Relaxed structures from a DFT study of interstitial H near the interface of pseudomorphic Al0.25Ga0.75N on GaN(0001)

They can include metastable forms and reference structures, such as a clean host or a free molecule. Learned potentials proposed many of the starting structures, and made any amorphous part.

A periodic cell (Al20Ga140HN160, charge +1), relaxed in r2SCAN:
321
Lattice="12.7344 0 0 0 11.0283 0 0 0 25.7721" pbc="T T T"
N 0.001 1.831 0.707
N 3.187 1.826 0.659
N 6.37 1.837 0.71
N 9.553 1.834 0.666
N 1.595 4.589 0.717
N 4.788 4.594 0.704
N 7.962 4.591 0.71
N 11.145 4.591 0.71
N 0.001 7.35 0.664
N 6.373 7.349 0.664
N 9.555 7.35 0.712
N 3.191 7.354 0.706
N 1.596 10.103 0.71
N 4.778 10.104 0.709
N 7.964 10.105 0.71
N 11.143 10.104 0.711
Ga 1.598 0.915 1.324
Ga 4.777 0.915 1.325
Ga 7.966 0.917 1.329
Ga 11.136 0.915 1.328
Ga 3.203 3.658 1.295
Ga 6.375 3.672 1.338
Ga 9.552 3.665 1.328
Ga 12.728 3.665 1.322
Ga 1.592 6.443 1.31
Ga 4.787 6.435 1.324
Ga 7.958 6.433 1.329
Ga 11.15 6.432 1.331
Ga 0.001 9.183 1.328
Ga 3.188 9.189 1.339
Ga 6.372 9.181 1.329
Ga 9.552 9.185 1.342
N 1.594 0.915 3.288
N 4.777 0.915 3.288
N 7.962 0.916 3.29
N 11.141 0.915 3.291
N 0.006 3.666 3.29
N 3.219 3.652 3.267
N 6.374 3.674 3.296
N 9.555 3.668 3.292
N 1.6 6.431 3.282
N 4.782 6.434 3.288
N 7.962 6.431 3.29
N 11.153 6.427 3.297
N 0.003 9.183 3.291
N 3.186 9.188 3.297
N 6.37 9.185 3.29
N 9.552 9.184 3.298
Ga 1.636 4.569 3.768
Ga 3.187 1.82 3.913
Ga 6.37 1.834 3.921
Ga 9.55 1.832 3.928
Ga 12.733 1.825 3.918
Ga 4.792 4.599 3.91
Ga 7.965 4.595 3.921
Ga 11.14 4.586 3.919
Ga 9.555 7.347 3.926
Ga 0.005 7.354 3.922
Ga 3.194 7.353 3.918
Ga 6.375 7.352 3.926
Ga 1.594 10.104 3.923
Ga 4.782 10.106 3.92
Ga 7.961 10.106 3.925
Ga 11.142 10.103 3.922
H 0.628 5.147 5.506
N 1.474 4.66 5.838
N 6.359 1.845 5.88
N 9.545 1.836 5.886
N 12.722 1.803 5.882
N 3.158 1.853 5.876
N 4.748 4.607 5.874
N 7.949 4.598 5.881
N 11.151 4.583 5.89
N 0.015 7.341 5.892
N 9.557 7.343 5.885
N 3.208 7.374 5.881
N 6.371 7.356 5.884
N 1.591 10.104 5.883
N 4.778 10.124 5.88
N 7.958 10.109 5.883
N 11.136 10.095 5.88
Ga 1.582 0.903 6.53
Ga 4.776 0.925 6.521
Ga 7.95 0.918 6.522
Ga 11.118 0.892 6.527
Ga 3.233 3.647 6.536
Ga 6.365 3.678 6.521
Ga 9.532 3.674 6.523
Ga 4.788 6.447 6.529
Ga 7.96 6.435 6.525
Ga 11.138 6.431 6.538
Ga 3.196 9.216 6.527
Ga 6.368 9.196 6.523
Ga 9.543 9.182 6.524
Ga 12.726 9.196 6.525
Ga 12.642 3.564 6.602
Ga 1.643 6.561 6.602
N 1.582 0.918 8.478
N 4.763 0.929 8.471
N 7.949 0.922 8.474
N 11.134 0.916 8.478
N 3.157 3.69 8.455
N 6.352 3.681 8.473
N 9.541 3.677 8.475
N 12.721 3.664 8.511
N 1.595 6.446 8.509
N 4.771 6.438 8.477
N 7.955 6.434 8.476
N 11.14 6.431 8.485
N 3.181 9.195 8.48
N 6.36 9.195 8.475
N 9.544 9.189 8.479
N 12.729 9.19 8.477
Ga 3.171 1.837 9.119
Ga 6.36 1.84 9.118
Ga 9.541 1.837 9.119
Ga 12.724 1.815 9.146
Ga 1.577 4.602 9.133
Ga 4.768 4.605 9.121
Ga 7.95 4.598 9.12
Ga 11.12 4.599 9.138
Ga 3.197 7.365 9.145
Ga 6.368 7.358 9.119
Ga 9.543 7.352 9.124
Ga 12.72 7.362 9.136
Ga 1.586 10.107 9.126
Ga 4.774 10.117 9.121
Ga 7.953 10.112 9.119
Ga 11.134 10.107 9.124
N 3.176 1.844 11.062
N 6.361 1.838 11.068
N 9.545 1.839 11.067
N 12.728 1.832 11.085
N 1.586 4.598 11.073
N 4.763 4.597 11.067
N 7.954 4.597 11.07
N 11.132 4.597 11.081
N 9.546 7.35 11.073
N 3.182 7.353 11.084
N 6.362 7.354 11.066
N 12.729 7.354 11.076
N 1.585 10.111 11.074
N 4.773 10.115 11.071
N 7.952 10.112 11.07
N 11.14 10.11 11.073
Ga 1.59 0.919 11.723
Ga 4.769 0.924 11.716
Ga 7.954 0.92 11.716
Ga 11.13 0.917 11.723
Ga 3.177 3.676 11.721
Ga 6.36 3.677 11.704
Ga 9.541 3.673 11.72
Ga 12.726 3.676 11.712
Ga 1.586 6.437 11.723
Ga 4.776 6.435 11.722
Ga 7.952 6.435 11.717
Ga 11.136 6.436 11.724
Ga 3.181 9.196 11.712
Ga 6.363 9.191 11.716
Ga 9.544 9.191 11.707
Ga 12.729 9.192 11.723
N 6.361 3.677 13.646
N 9.546 9.19 13.649
N 1.62 0.937 13.674
N 4.739 0.939 13.67
N 7.985 0.938 13.67
N 11.106 0.936 13.675
N 3.179 3.641 13.672
N 9.545 3.64 13.673
N 12.73 3.676 13.651
N 1.557 6.451 13.675
N 4.803 6.45 13.673
N 7.924 6.451 13.671
N 11.169 6.451 13.676
N 3.18 9.192 13.652
N 6.362 9.155 13.671
N 12.73 9.155 13.676
Al 3.18 1.839 14.282
Ga 6.363 1.839 14.292
Al 9.545 1.838 14.281
Ga 12.73 1.838 14.295
Ga 1.587 4.595 14.296
Ga 4.772 4.595 14.295
Ga 7.953 4.595 14.293
Ga 11.137 4.595 14.295
Ga 3.181 7.353 14.295
Al 6.364 7.353 14.28
Ga 9.546 7.353 14.294
Al 12.73 7.353 14.283
Ga 1.589 10.11 14.297
Ga 4.772 10.111 14.294
Ga 7.955 10.11 14.292
Ga 11.137 10.108 14.296
N 3.181 1.838 16.172
N 9.548 1.837 16.172
N 6.364 1.873 16.244
N 12.732 1.873 16.247
N 1.558 4.577 16.247
N 4.803 4.577 16.246
N 7.925 4.577 16.245
N 11.171 4.576 16.247
N 3.181 7.387 16.247
N 6.365 7.352 16.171
N 9.548 7.387 16.247
N 12.732 7.352 16.173
N 1.62 10.091 16.248
N 4.742 10.091 16.246
N 7.987 10.091 16.245
N 11.109 10.09 16.247
Al 6.364 3.675 16.848
Al 12.731 3.675 16.849
Al 3.182 9.19 16.848
Al 9.548 9.19 16.848
Ga 1.596 0.922 16.853
Ga 4.767 0.922 16.852
Ga 7.962 0.922 16.852
Ga 11.133 0.922 16.853
Ga 3.181 3.668 16.854
Ga 9.547 3.668 16.852
Ga 1.583 6.436 16.853
Ga 4.78 6.436 16.852
Ga 7.95 6.436 16.852
Ga 11.146 6.436 16.853
Ga 6.365 9.183 16.852
Ga 12.732 9.182 16.854
N 6.366 3.675 18.738
N 12.733 3.675 18.739
N 3.183 9.189 18.738
N 9.549 9.189 18.738
N 1.624 0.937 18.808
N 4.741 0.937 18.807
N 7.991 0.937 18.807
N 11.108 0.936 18.808
N 3.182 3.637 18.808
N 9.549 3.636 18.807
N 1.558 6.45 18.808
N 4.808 6.451 18.808
N 7.925 6.45 18.807
N 11.174 6.451 18.808
N 6.366 9.151 18.807
N 12.733 9.15 18.808
Al 3.183 1.836 19.41
Ga 6.367 1.843 19.41
Al 9.55 1.836 19.41
Ga 12.733 1.843 19.411
Ga 1.585 4.59 19.412
Ga 4.78 4.59 19.411
Ga 7.952 4.59 19.41
Ga 11.147 4.59 19.411
Al -0.001 7.35 19.411
Ga 3.183 7.357 19.411
Al 6.367 7.351 19.409
Ga 9.55 7.357 19.411
Ga 1.597 10.104 19.41
Ga 4.769 10.104 19.41
Ga 7.964 10.104 19.411
Ga 11.135 10.104 19.411
N 3.184 1.836 21.3
N 9.551 1.836 21.299
N 0.001 7.35 21.3
N 6.369 7.35 21.299
N 0 1.874 21.37
N 6.368 1.873 21.368
N 1.559 4.574 21.371
N 4.809 4.574 21.37
N 7.927 4.574 21.369
N 11.176 4.574 21.37
N 3.184 7.388 21.369
N 9.551 7.388 21.369
N 1.625 10.088 21.369
N 4.743 10.088 21.368
N 7.992 10.088 21.369
N 11.11 10.088 21.369
Ga 1.598 0.919 21.967
Ga 4.771 0.92 21.968
Ga 7.966 0.92 21.969
Ga 11.136 0.92 21.969
Al 0 3.674 21.971
Ga 3.185 3.666 21.969
Al 6.369 3.673 21.969
Ga 9.551 3.666 21.969
Ga 1.586 6.435 21.97
Ga 4.783 6.435 21.967
Ga 7.954 6.434 21.969
Ga 11.149 6.435 21.969
Ga 0 9.181 21.969
Al 3.184 9.188 21.969
Ga 6.368 9.181 21.969
Al 9.551 9.188 21.971
N 1.628 0.934 23.927
N 4.744 0.935 23.927
N 7.996 0.936 23.928
N 11.108 0.935 23.928
N 3.186 3.632 23.931
N 9.553 3.632 23.928
N 0.002 3.673 23.868
N 6.371 3.672 23.864
N 7.927 6.45 23.929
N 1.559 6.45 23.931
N 4.814 6.452 23.926
N 11.179 6.45 23.928
N 0.001 9.147 23.928
N 6.37 9.147 23.928
N 3.185 9.188 23.864
N 9.552 9.187 23.866
Ga 0.001 1.836 24.521
Al 3.186 1.831 24.528
Ga 6.37 1.839 24.524
Al 9.552 1.835 24.535
Ga 1.59 4.59 24.523
Ga 4.786 4.592 24.518
Ga 7.958 4.59 24.525
Ga 11.146 4.591 24.523
Al 0 7.35 24.533
Al 6.371 7.35 24.534
Ga 3.188 7.355 24.52
Ga 9.553 7.353 24.526
Ga 1.597 10.103 24.523
Ga 4.775 10.104 24.524
Ga 7.965 10.104 24.526
Ga 11.14 10.103 24.525

A periodic cell (Al20Ga140HN160, charge +1), relaxed in r2SCAN:
321
Lattice="12.7344 0 0 0 11.0283 0 0 0 25.7721" pbc="T T T"
N -0.001 1.838 0.734
N 3.186 1.837 0.663
N 6.366 1.841 0.707
N 9.547 1.837 0.663
N 1.589 4.593 0.735
N 4.778 4.597 0.705
N 7.954 4.597 0.705
N 11.144 4.594 0.735
N -0.001 7.354 0.663
N 3.187 7.354 0.705
N 6.366 7.353 0.663
N 9.546 7.354 0.705
N 1.593 10.104 0.706
N 4.774 10.109 0.706
N 7.958 10.109 0.706
N 11.139 10.104 0.706
Ga 1.612 0.91 1.321
Ga 4.775 0.919 1.331
Ga 7.957 0.919 1.331
Ga 11.12 0.91 1.322
Ga -0.001 3.673 1.262
Ga 3.2 3.664 1.323
Ga 6.366 3.675 1.338
Ga 9.533 3.664 1.323
Ga 4.783 6.437 1.33
Ga 7.949 6.438 1.33
Ga 1.589 6.454 1.323
Ga 11.143 6.454 1.323
Ga -0.001 9.187 1.331
Ga 3.189 9.191 1.338
Ga 6.366 9.184 1.331
Ga 9.543 9.191 1.338
N 1.615 0.899 3.279
N 4.774 0.922 3.288
N 7.958 0.922 3.288
N 11.117 0.899 3.28
N 3.207 3.667 3.281
N 6.366 3.671 3.292
N 9.524 3.668 3.281
N 4.779 6.433 3.289
N 7.953 6.433 3.289
N 1.598 6.464 3.281
N 11.134 6.465 3.281
N -0.001 9.189 3.289
N 3.194 9.193 3.291
N 6.366 9.19 3.288
N 9.538 9.193 3.291
N 12.733 3.681 3.385
Ga -0.001 1.679 3.917
Ga 3.193 1.833 3.94
Ga 6.366 1.836 3.932
Ga 9.539 1.834 3.94
Ga 4.797 4.599 3.933
Ga 7.935 4.599 3.932
Ga 1.718 4.672 3.92
Ga 11.014 4.672 3.92
Ga -0.001 7.36 3.94
Ga 3.204 7.37 3.933
Ga 6.366 7.357 3.934
Ga 9.528 7.37 3.932
Ga 1.604 10.085 3.932
Ga 4.782 10.114 3.931
Ga 7.95 10.114 3.931
Ga 11.129 10.085 3.932
H 12.732 3.647 4.409
N -0.001 1.841 5.865
N 3.182 1.839 5.886
N 6.366 1.839 5.884
N 9.55 1.839 5.886
N 1.589 4.595 5.869
N 4.774 4.596 5.883
N 7.958 4.596 5.883
N 11.143 4.595 5.869
N -0.001 7.352 5.886
N 3.183 7.353 5.883
N 6.366 7.354 5.885
N 9.549 7.353 5.883
N 1.591 10.11 5.883
N 4.775 10.111 5.884
N 7.957 10.111 5.884
N 11.142 10.11 5.883
Ga 1.596 0.917 6.53
Ga 4.777 0.918 6.529
Ga 7.954 0.918 6.529
Ga 11.136 0.917 6.53
Ga 3.188 3.675 6.53
Ga 6.366 3.675 6.53
Ga 9.544 3.675 6.53
Ga 1.592 6.44 6.53
Ga 4.776 6.435 6.529
Ga 7.956 6.435 6.529
Ga 11.14 6.439 6.531
Ga -0.001 9.193 6.53
Ga 3.186 9.192 6.53
Ga 6.366 9.192 6.528
Ga 9.546 9.192 6.53
Ga -0.001 3.678 6.572
N 1.589 0.921 8.476
N 4.774 0.92 8.478
N 7.958 0.92 8.478
N 11.143 0.921 8.476
N -0.001 3.677 8.493
N 3.181 3.678 8.477
N 6.366 3.677 8.48
N 9.551 3.678 8.476
N 1.591 6.432 8.477
N 4.774 6.434 8.477
N 7.958 6.434 8.477
N 11.142 6.432 8.477
N -0.001 9.191 8.477
N 3.182 9.191 8.48
N 6.366 9.192 8.477
N 9.55 9.191 8.48
Ga -0.001 1.83 9.13
Ga 3.184 1.838 9.12
Ga 6.366 1.837 9.122
Ga 9.549 1.838 9.12
Ga 1.598 4.6 9.13
Ga 4.774 4.597 9.122
Ga 7.958 4.597 9.122
Ga 11.134 4.6 9.13
Ga -0.001 7.353 9.12
Ga 3.184 7.352 9.122
Ga 6.366 7.354 9.119
Ga 9.548 7.352 9.122
Ga 1.59 10.11 9.122
Ga 4.776 10.111 9.122
Ga 7.956 10.111 9.122
Ga 11.142 10.11 9.122
N -0.001 1.836 11.076
N 3.182 1.839 11.067
N 6.366 1.836 11.073
N 9.55 1.839 11.067
N 1.593 4.597 11.076
N 4.772 4.597 11.072
N 7.961 4.597 11.072
N 11.139 4.597 11.076
N -0.001 7.353 11.067
N 3.182 7.35 11.072
N 6.366 7.353 11.067
N 9.55 7.35 11.072
N 1.588 10.112 11.072
N 4.777 10.111 11.072
N 7.956 10.111 11.073
N 11.144 10.112 11.072
Ga 1.593 0.92 11.718
Ga 4.773 0.92 11.716
Ga 7.959 0.92 11.716
Ga 11.139 0.92 11.718
Ga -0.001 3.677 11.708
Ga 3.184 3.674 11.718
Ga 6.366 3.677 11.705
Ga 9.549 3.674 11.718
Ga 1.589 6.436 11.718
Ga 4.776 6.435 11.716
Ga 7.956 6.435 11.716
Ga 11.143 6.436 11.718
Ga -0.001 9.19 11.716
Ga 3.183 9.191 11.705
Ga 6.366 9.189 11.716
Ga 9.549 9.191 11.705
N 6.366 3.677 13.649
N 3.182 9.191 13.649
N 9.55 9.191 13.649
N 1.622 0.938 13.674
N 4.743 0.938 13.672
N 7.989 0.938 13.672
N 11.111 0.937 13.674
N 3.182 3.641 13.673
N 9.55 3.641 13.673
N -0.001 3.677 13.651
N 1.56 6.452 13.674
N 4.805 6.452 13.672
N 7.927 6.451 13.672
N 11.173 6.452 13.674
N -0.001 9.155 13.673
N 6.366 9.155 13.672
Ga -0.001 1.839 14.293
Al 3.183 1.839 14.279
Ga 6.366 1.839 14.29
Al 9.55 1.839 14.279
Ga 1.591 4.596 14.293
Ga 4.775 4.596 14.291
Ga 7.957 4.596 14.291
Ga 11.142 4.596 14.293
Al -0.001 7.353 14.28
Ga 3.183 7.353 14.291
Al 6.366 7.353 14.277
Ga 9.55 7.353 14.291
Ga 1.591 10.109 14.292
Ga 4.774 10.11 14.29
Ga 7.958 10.11 14.29
Ga 11.141 10.109 14.292
N 3.182 1.839 16.172
N 9.55 1.839 16.172
N -0.001 1.874 16.248
N 6.366 1.874 16.246
N 1.56 4.577 16.248
N 4.805 4.577 16.246
N 7.927 4.577 16.246
N 11.173 4.578 16.248
N -0.001 7.353 16.172
N 3.182 7.388 16.246
N 6.366 7.352 16.17
N 9.55 7.388 16.246
N 1.622 10.092 16.247
N 4.743 10.092 16.245
N 7.989 10.092 16.245
N 11.111 10.092 16.247
Ga 4.768 0.923 16.849
Ga 7.964 0.923 16.849
Al -0.001 3.676 16.848
Al 6.366 3.676 16.845
Ga 4.781 6.437 16.849
Ga 7.952 6.437 16.849
Al 3.182 9.191 16.846
Ga 6.366 9.184 16.848
Al 9.55 9.191 16.846
Ga 1.597 0.923 16.851
Ga 11.136 0.923 16.851
Ga 3.182 3.669 16.851
Ga 9.55 3.669 16.851
Ga 1.585 6.437 16.851
Ga 11.148 6.437 16.851
Ga -0.001 9.183 16.851
N -0.001 3.676 18.741
N 6.366 3.677 18.738
N 3.182 9.19 18.738
N 9.55 9.19 18.738
N 1.623 0.939 18.809
N 4.741 0.939 18.807
N 7.992 0.939 18.807
N 11.109 0.939 18.809
N 3.182 3.638 18.809
N 9.55 3.638 18.809
N 1.558 6.452 18.809
N 4.807 6.452 18.807
N 7.925 6.452 18.807
N 11.175 6.452 18.809
N -0.001 9.152 18.809
N 6.366 9.152 18.805
Ga -0.001 1.845 19.411
Al 3.183 1.838 19.409
Ga 6.366 1.845 19.407
Al 9.55 1.838 19.409
Ga 1.585 4.592 19.411
Ga 4.78 4.592 19.408
Ga 7.952 4.592 19.408
Ga 11.147 4.592 19.411
Al -0.001 7.352 19.409
Ga 3.183 7.359 19.408
Al 6.366 7.353 19.406
Ga 9.55 7.359 19.408
Ga 1.597 10.106 19.408
Ga 4.769 10.106 19.407
Ga 7.963 10.106 19.407
Ga 11.136 10.106 19.408
N 3.182 1.839 21.302
N 9.551 1.839 21.302
N -0.001 7.351 21.302
N 6.366 7.353 21.297
N -0.001 1.877 21.375
N 6.366 1.876 21.367
N 1.557 4.575 21.375
N 4.807 4.576 21.369
N 7.926 4.576 21.369
N 11.176 4.576 21.375
N 3.182 7.39 21.369
N 9.551 7.39 21.369
N 1.624 10.091 21.37
N 4.742 10.09 21.367
N 7.991 10.09 21.367
N 11.109 10.091 21.37
Ga 1.598 0.922 21.968
Ga 4.769 0.922 21.965
Ga 7.963 0.922 21.965
Ga 11.135 0.922 21.968
Al -0.001 3.676 21.975
Ga 3.184 3.669 21.968
Al 6.366 3.675 21.967
Ga 9.549 3.669 21.968
Ga 1.586 6.437 21.968
Ga 4.782 6.437 21.965
Ga 7.951 6.437 21.965
Ga 11.147 6.437 21.968
Ga -0.001 9.183 21.965
Al 3.184 9.191 21.967
Ga 6.366 9.183 21.965
Al 9.549 9.191 21.967
N 1.625 0.938 23.934
N 4.74 0.939 23.926
N 7.992 0.939 23.926
N 11.108 0.938 23.934
N 3.182 3.637 23.933
N 9.55 3.637 23.933
N -0.001 3.676 23.881
N 6.366 3.675 23.863
N 1.557 6.452 23.934
N 4.811 6.454 23.925
N 7.922 6.454 23.925
N 11.175 6.452 23.934
N -0.001 9.149 23.926
N 3.184 9.191 23.863
N 6.366 9.15 23.925
N 9.548 9.191 23.863
Ga -0.001 1.835 24.522
Al 3.186 1.836 24.532
Ga 6.366 1.842 24.522
Al 9.546 1.836 24.532
Ga 1.593 4.596 24.522
Ga 4.782 4.596 24.521
Ga 7.95 4.596 24.521
Ga 11.139 4.596 24.523
Al -0.001 7.354 24.532
Ga 3.188 7.358 24.521
Al 6.366 7.354 24.533
Ga 9.545 7.358 24.521
Ga 1.596 10.102 24.521
Ga 4.773 10.108 24.522
Ga 7.96 10.108 24.522
Ga 11.137 10.102 24.521

A periodic cell (Al20Ga140HN160, charge -1), relaxed in r2SCAN:
321
Lattice="12.7344 0 0 0 11.0283 0 0 0 25.7721" pbc="T T T"
N 9.553 1.815 0.643
N 0.021 7.364 0.641
N 6.352 7.364 0.641
N 3.186 1.845 0.671
N 6.374 1.846 0.718
N 12.732 1.846 0.718
N 1.588 4.595 0.718
N 4.785 4.595 0.718
N 7.961 4.595 0.691
N 11.145 4.595 0.691
N 3.186 7.36 0.711
N 9.553 7.353 0.69
N 1.597 10.118 0.713
N 4.775 10.118 0.713
N 7.966 10.1 0.714
N 11.141 10.1 0.714
Ga 1.597 0.932 1.347
Ga 4.775 0.932 1.347
Ga 7.969 0.915 1.345
Ga 11.137 0.915 1.345
Ga 3.186 3.678 1.35
Ga 9.553 3.652 1.313
Ga 1.589 6.441 1.341
Ga 4.783 6.441 1.341
Ga 7.943 6.445 1.312
Ga 11.164 6.445 1.312
Ga 0.005 9.185 1.341
Ga 6.367 9.185 1.341
Ga 6.387 3.687 1.378
Ga 12.72 3.687 1.377
Ga 3.186 9.197 1.355
Ga 9.553 9.171 1.376
N 9.553 3.585 3.225
N 7.885 6.477 3.224
N 11.221 6.477 3.224
N 1.594 0.937 3.301
N 4.777 0.937 3.301
N 7.956 0.894 3.297
N 11.15 0.894 3.297
N 3.186 3.685 3.302
N 6.405 3.698 3.323
N 12.702 3.697 3.323
N 1.607 6.438 3.294
N 4.765 6.438 3.294
N 9.553 9.145 3.322
N 0.017 9.202 3.295
N 3.186 9.201 3.305
N 6.355 9.202 3.295
Ga 9.553 1.811 3.922
Ga 3.186 1.852 3.939
Ga 6.385 1.856 3.934
Ga 12.722 1.856 3.934
Ga 1.575 4.598 3.934
Ga 4.798 4.598 3.934
Ga 0.02 7.363 3.922
Ga 3.186 7.356 3.934
Ga 6.352 7.363 3.922
Ga 1.594 10.126 3.934
Ga 4.778 10.126 3.934
Ga 7.969 10.084 3.935
Ga 11.137 10.084 3.935
Ga 8.07 4.657 3.966
Ga 11.037 4.657 3.965
Ga 9.553 7.227 3.965
H 9.553 5.514 4.592
N 0.01 1.835 5.895
N 3.186 1.839 5.897
N 6.362 1.834 5.895
N 9.553 1.843 5.888
N 1.601 4.597 5.895
N 4.771 4.597 5.895
N 7.92 4.573 5.949
N 11.186 4.573 5.948
N 0.001 7.353 5.888
N 3.186 7.353 5.893
N 6.371 7.353 5.888
N 9.553 7.402 5.948
N 1.596 10.109 5.893
N 4.777 10.109 5.893
N 7.957 10.12 5.896
N 11.149 10.12 5.896
Ga 1.594 0.917 6.525
Ga 4.777 0.917 6.525
Ga 7.96 0.928 6.521
Ga 11.146 0.928 6.521
Ga 0.021 3.668 6.541
Ga 3.186 3.681 6.524
Ga 6.351 3.668 6.541
Ga 9.553 3.689 6.526
Ga 1.59 6.434 6.522
Ga 4.782 6.434 6.522
Ga 7.971 6.429 6.527
Ga 11.135 6.429 6.526
Ga 3.186 9.189 6.523
Ga 6.373 9.19 6.522
Ga 9.553 9.215 6.541
Ga 12.733 9.19 6.522
N 1.596 0.918 8.486
N 4.776 0.918 8.486
N 7.959 0.924 8.485
N 11.147 0.924 8.485
N 0.014 3.672 8.506
N 3.186 3.678 8.486
N 6.358 3.672 8.506
N 9.553 3.676 8.494
N 1.594 6.434 8.484
N 4.777 6.434 8.484
N 7.959 6.437 8.494
N 11.147 6.436 8.494
N 0.002 9.193 8.484
N 3.186 9.19 8.486
N 6.369 9.193 8.484
N 9.553 9.206 8.506
Ga 0.005 1.836 9.122
Ga 3.186 1.84 9.114
Ga 6.367 1.836 9.122
Ga 9.553 1.841 9.115
Ga 1.599 4.598 9.122
Ga 4.773 4.598 9.122
Ga 7.959 4.596 9.113
Ga 11.147 4.596 9.113
Ga 0.002 7.354 9.114
Ga 3.186 7.351 9.114
Ga 6.37 7.354 9.115
Ga 9.553 7.357 9.113
Ga 1.593 10.11 9.115
Ga 4.779 10.11 9.115
Ga 7.958 10.117 9.12
Ga 11.149 10.117 9.12
N 0.004 1.835 11.082
N 3.186 1.84 11.072
N 6.369 1.835 11.082
N 9.553 1.838 11.074
N 1.599 4.6 11.082
N 4.773 4.6 11.082
N 7.963 4.598 11.078
N 11.144 4.598 11.078
N 0.004 7.355 11.073
N 3.186 7.352 11.076
N 6.368 7.355 11.073
N 9.553 7.353 11.078
N 1.593 10.112 11.076
N 4.779 10.112 11.076
N 7.957 10.114 11.081
N 11.15 10.114 11.081
Ga 1.597 0.921 11.712
Ga 4.775 0.921 11.712
Ga 7.963 0.922 11.714
Ga 11.143 0.922 11.714
Ga 0.002 3.678 11.699
Ga 3.186 3.676 11.714
Ga 6.369 3.678 11.699
Ga 9.553 3.677 11.708
Ga 1.593 6.437 11.712
Ga 4.779 6.437 11.712
Ga 7.96 6.436 11.708
Ga 11.146 6.436 11.708
Ga 0.003 9.19 11.712
Ga 3.186 9.191 11.699
Ga 6.369 9.19 11.712
Ga 9.553 9.193 11.697
N 0.003 3.678 13.65
N 6.369 3.678 13.65
N 3.186 9.192 13.649
N 9.553 9.193 13.649
N 1.626 0.938 13.674
N 4.746 0.938 13.674
N 7.992 0.939 13.676
N 11.114 0.939 13.676
N 3.186 3.641 13.676
N 9.553 3.642 13.673
N 1.564 6.453 13.674
N 4.808 6.454 13.674
N 7.93 6.453 13.672
N 11.176 6.453 13.672
N 0.003 9.156 13.674
N 6.369 9.156 13.674
Ga 0.003 1.84 14.286
Al 3.186 1.839 14.275
Ga 6.369 1.84 14.286
Al 9.553 1.841 14.274
Ga 1.594 4.597 14.287
Ga 4.778 4.597 14.286
Ga 7.961 4.597 14.285
Ga 11.145 4.597 14.285
Al 0.002 7.354 14.274
Ga 3.186 7.355 14.287
Al 6.37 7.354 14.274
Ga 9.553 7.354 14.284
Ga 1.595 10.111 14.287
Ga 4.777 10.111 14.287
Ga 7.962 10.111 14.286
Ga 11.145 10.111 14.286
N 3.186 1.84 16.169
N 9.553 1.84 16.168
N 0.003 1.876 16.243
N 6.369 1.876 16.244
N 1.563 4.579 16.244
N 4.809 4.579 16.244
N 7.93 4.579 16.242
N 11.176 4.579 16.242
N 0.003 7.354 16.168
N 3.186 7.39 16.244
N 6.369 7.354 16.168
N 9.553 7.39 16.242
N 1.625 10.094 16.244
N 4.746 10.093 16.244
N 7.992 10.093 16.243
N 11.114 10.093 16.243
Ga 1.601 0.925 16.848
Ga 4.771 0.924 16.848
Ga 7.967 0.925 16.846
Ga 11.139 0.924 16.846
Al 0.002 3.678 16.842
Ga 3.186 3.671 16.847
Al 6.369 3.678 16.842
Ga 9.553 3.671 16.846
Ga 1.588 6.439 16.847
Ga 4.784 6.439 16.847
Ga 7.955 6.439 16.846
Ga 11.151 6.439 16.846
Ga 0.003 9.185 16.847
Al 3.186 9.192 16.844
Ga 6.369 9.185 16.847
Al 9.553 9.192 16.841
N 0.003 3.678 18.732
N 6.369 3.678 18.732
N 3.186 9.193 18.733
N 9.553 9.192 18.731
N 1.628 0.941 18.803
N 4.744 0.94 18.803
N 7.994 0.94 18.801
N 11.112 0.94 18.801
N 3.186 3.639 18.802
N 9.553 3.639 18.802
N 1.561 6.454 18.802
N 4.81 6.454 18.802
N 7.928 6.454 18.801
N 11.179 6.454 18.801
N 0.003 9.154 18.802
N 6.368 9.154 18.802
Ga 0.003 1.847 19.409
Al 3.186 1.84 19.41
Ga 6.369 1.847 19.409
Al 9.553 1.839 19.407
Ga 1.589 4.593 19.409
Ga 4.783 4.593 19.409
Ga 7.955 4.593 19.408
Ga 11.151 4.593 19.408
Al 0.003 7.354 19.407
Ga 3.186 7.362 19.409
Al 6.369 7.354 19.407
Ga 9.553 7.361 19.407
Ga 1.6 10.109 19.411
Ga 4.771 10.109 19.411
Ga 7.967 10.108 19.407
Ga 11.139 10.108 19.407
N 3.186 1.841 21.297
N 9.553 1.837 21.293
N 0.005 7.355 21.292
N 6.368 7.355 21.292
N 0.003 1.878 21.363
N 6.369 1.878 21.363
N 1.562 4.577 21.363
N 4.81 4.577 21.363
N 7.927 4.577 21.361
N 11.179 4.577 21.361
N 3.186 7.394 21.363
N 9.553 7.393 21.36
N 1.628 10.094 21.365
N 4.744 10.094 21.365
N 7.994 10.092 21.36
N 11.112 10.092 21.36
Ga 1.601 0.926 21.977
Ga 4.771 0.926 21.977
Ga 7.966 0.923 21.972
Ga 11.14 0.923 21.972
Al 0.004 3.677 21.972
Ga 3.186 3.671 21.978
Al 6.368 3.677 21.972
Ga 9.553 3.669 21.969
Ga 1.589 6.438 21.971
Ga 4.783 6.438 21.971
Ga 7.954 6.439 21.968
Ga 11.152 6.439 21.968
Ga 0.002 9.187 21.971
Al 3.186 9.193 21.975
Ga 6.369 9.187 21.971
Al 9.553 9.193 21.97
N 1.629 0.944 23.93
N 4.743 0.944 23.93
N 7.992 0.937 23.922
N 11.114 0.937 23.922
N 3.186 3.639 23.93
N 9.553 3.633 23.917
N 0.005 3.676 23.858
N 6.367 3.676 23.858
N 1.563 6.452 23.921
N 4.809 6.453 23.921
N 7.923 6.456 23.916
N 11.183 6.457 23.916
N 0.004 9.156 23.92
N 3.186 9.194 23.864
N 6.368 9.156 23.92
N 9.553 9.194 23.856
Ga 0.001 1.847 24.542
Al 3.186 1.843 24.549
Ga 6.372 1.847 24.542
Al 9.553 1.831 24.532
Ga 1.588 4.594 24.542
Ga 4.785 4.594 24.542
Ga 7.956 4.593 24.526
Ga 11.15 4.593 24.526
Al 0.008 7.357 24.53
Ga 3.186 7.359 24.536
Al 6.364 7.357 24.53
Ga 9.553 7.36 24.525
Ga 1.598 10.112 24.538
Ga 4.774 10.112 24.538
Ga 7.967 10.105 24.539
Ga 11.139 10.105 24.539
